Relaxed surfaces of MnRuSiRh2Ga (P3m1)

Miller indices refer to the conventional cell with roughly a = 4.2 Å, c = 5.2 Å. A slab's termination, or an adsorbate's site, needn't be the most stable one. Unless it was free, the lattice is the bulk crystal's, which may come from another functional.

A (11-20) slab with C added as an adsorbate (1 C, 16 Ga, 16 Mn, 32 Rh, 16 Ru and 16 Si atoms, net moment 0.7 μB), relaxed in RPBE with the first 48 atoms held:
97
Lattice="7.3666 0 0 0 21.0663 0 0 0 20.7996" pbc="T T F"
Ga 5.004 1.601 5.737
Ga 4.999 6.869 5.741
Ga 5.004 12.135 5.737
Ga 4.999 17.402 5.741
Mn 0.012 0.035 5.783
Mn 0.009 5.316 5.782
Mn 0.012 10.569 5.783
Mn 0.009 15.849 5.782
Rh 2.519 0.992 5.999
Rh 2.516 6.271 5.995
Rh 2.519 11.526 5.999
Rh 2.516 16.804 5.995
Rh 0.015 2.729 6.144
Si 2.417 3.638 6.095
Ru 4.833 4.249 6.079
Rh 0.009 7.997 6.145
Si 2.42 8.899 6.094
Ru 4.83 9.517 6.081
Rh 0.015 13.262 6.144
Si 2.417 14.171 6.095
Ru 4.833 14.783 6.079
Rh 0.009 18.531 6.145
Si 2.42 19.433 6.094
Ru 4.83 20.05 6.081
Mn 3.669 0.025 8.046
Mn 3.669 5.296 8.045
Mn 3.669 10.559 8.046
Mn 3.669 15.829 8.045
Rh 6.128 0.882 8.059
Ga 1.248 1.644 8.095
Si 6.108 3.636 8.08
Ru 1.229 4.353 8.139
Rh 6.129 6.151 8.063
Ga 1.248 6.909 8.093
Si 6.105 8.901 8.082
Ru 1.231 9.622 8.138
Rh 6.128 11.415 8.059
Ga 1.248 12.177 8.095
Si 6.108 14.169 8.08
Ru 1.229 14.886 8.139
Rh 6.129 16.684 8.063
Ga 1.248 17.443 8.093
Si 6.105 19.434 8.082
Ru 1.231 20.155 8.138
Rh 3.66 2.67 8.197
Rh 3.659 7.936 8.203
Rh 3.66 13.203 8.197
Rh 3.659 18.469 8.203
Rh 7.341 7.945 10.1
Rh 7.342 13.204 10.101
Rh 7.337 18.46 10.088
Mn 7.36 0.021 10.25
Ga 4.956 1.636 10.193
Rh 0.02 2.692 10.169
Si 2.434 3.63 10.18
Ru 4.891 4.308 10.195
Mn 7.324 5.321 10.22
Ga 4.928 6.888 10.216
Si 2.43 8.911 10.214
Ru 4.916 9.624 10.157
Mn 7.353 10.564 10.249
Rh 2.445 11.421 10.24
Ga 4.931 12.175 10.203
Si 2.424 14.168 10.221
Ru 4.91 14.882 10.162
Rh 2.443 16.68 10.235
Ga 4.929 17.437 10.204
Si 2.425 19.45 10.217
Ru 4.907 20.148 10.161
Rh 2.468 0.934 10.278
Rh 2.448 6.123 10.261
Mn 7.351 15.828 10.253
Si 6.131 3.619 12.211
Rh 3.711 7.992 12.153
Si 6.113 8.91 12.204
Ru 1.158 9.532 12.216
Rh 3.703 13.259 12.157
Si 6.099 14.17 12.205
Ru 1.15 14.775 12.222
Rh 3.685 18.508 12.153
Si 6.093 19.408 12.195
Ru 1.132 20.021 12.218
Rh 6.157 0.967 12.306
Rh 3.704 2.73 12.309
Ru 1.247 4.237 12.314
Rh 6.216 6.23 12.312
Rh 6.21 11.533 12.3
Rh 6.193 16.789 12.304
Ga 1.313 6.924 12.516
Mn 3.708 10.566 12.514
Mn 3.686 15.844 12.521
Mn 3.688 21.057 12.547
Ga 1.253 1.495 12.579
Ga 1.33 12.137 12.57
Ga 1.31 17.388 12.564
Mn 3.735 5.366 12.661
C 2.555 3.689 13.48

A (11-20) slab (16 Ga, 16 Mn, 32 Rh, 16 Ru and 16 Si atoms), relaxed in RPBE with the first 48 atoms held:
96
Lattice="7.3666 0 0 0 21.0663 0 0 0 20.7996" pbc="T T F"
Ga 5.004 1.601 5.737
Ga 4.999 6.869 5.741
Ga 5.004 12.135 5.737
Ga 4.999 17.402 5.741
Mn 0.012 0.035 5.783
Mn 0.009 5.316 5.782
Mn 0.012 10.569 5.783
Mn 0.009 15.849 5.782
Rh 2.519 0.992 5.999
Rh 2.516 6.271 5.995
Rh 2.519 11.526 5.999
Rh 2.516 16.804 5.995
Rh 0.015 2.729 6.144
Si 2.417 3.638 6.095
Ru 4.833 4.249 6.079
Rh 0.009 7.997 6.145
Si 2.42 8.899 6.094
Ru 4.83 9.517 6.081
Rh 0.015 13.262 6.144
Si 2.417 14.171 6.095
Ru 4.833 14.783 6.079
Rh 0.009 18.531 6.145
Si 2.42 19.433 6.094
Ru 4.83 20.05 6.081
Mn 3.669 0.025 8.046
Mn 3.669 5.296 8.045
Mn 3.669 10.559 8.046
Mn 3.669 15.829 8.045
Rh 6.128 0.882 8.059
Ga 1.248 1.644 8.095
Si 6.108 3.636 8.08
Ru 1.229 4.353 8.139
Rh 6.129 6.151 8.063
Ga 1.248 6.909 8.093
Si 6.105 8.901 8.082
Ru 1.231 9.622 8.138
Rh 6.128 11.415 8.059
Ga 1.248 12.177 8.095
Si 6.108 14.169 8.08
Ru 1.229 14.886 8.139
Rh 6.129 16.684 8.063
Ga 1.248 17.443 8.093
Si 6.105 19.434 8.082
Ru 1.231 20.155 8.138
Rh 3.66 2.67 8.197
Rh 3.659 7.936 8.203
Rh 3.66 13.203 8.197
Rh 3.659 18.469 8.203
Rh 7.344 2.67 10.102
Rh 7.343 7.935 10.095
Rh 7.343 13.203 10.101
Rh 7.344 18.468 10.094
Rh 2.444 0.882 10.241
Ga 4.931 1.643 10.205
Si 2.422 3.635 10.218
Ru 4.913 4.35 10.162
Rh 2.446 6.15 10.237
Ga 4.931 6.908 10.207
Si 2.419 8.902 10.217
Ru 4.915 9.621 10.161
Rh 2.444 11.414 10.241
Ga 4.93 12.176 10.204
Si 2.423 14.169 10.221
Ru 4.912 14.884 10.162
Rh 2.446 16.683 10.236
Ga 4.932 17.442 10.207
Si 2.421 19.437 10.217
Ru 4.915 20.155 10.161
Mn 7.352 0.025 10.254
Mn 7.35 5.296 10.257
Mn 7.351 10.558 10.254
Mn 7.351 15.83 10.256
Rh 3.698 2.73 12.155
Si 6.098 3.639 12.208
Ru 1.148 4.248 12.22
Rh 3.691 7.998 12.152
Si 6.105 8.901 12.205
Ru 1.146 9.517 12.22
Rh 3.699 13.262 12.156
Si 6.1 14.174 12.205
Ru 1.149 14.781 12.221
Rh 3.69 18.531 12.153
Si 6.105 19.431 12.206
Ru 1.146 20.051 12.219
Rh 6.203 1 12.301
Rh 6.197 6.273 12.306
Rh 6.204 11.532 12.301
Rh 6.199 16.811 12.306
Mn 3.7 0.034 12.515
Mn 3.691 5.317 12.517
Mn 3.699 10.567 12.515
Mn 3.693 15.852 12.518
Ga 1.323 1.6 12.562
Ga 1.314 6.869 12.554
Ga 1.324 12.134 12.563
Ga 1.316 17.401 12.556
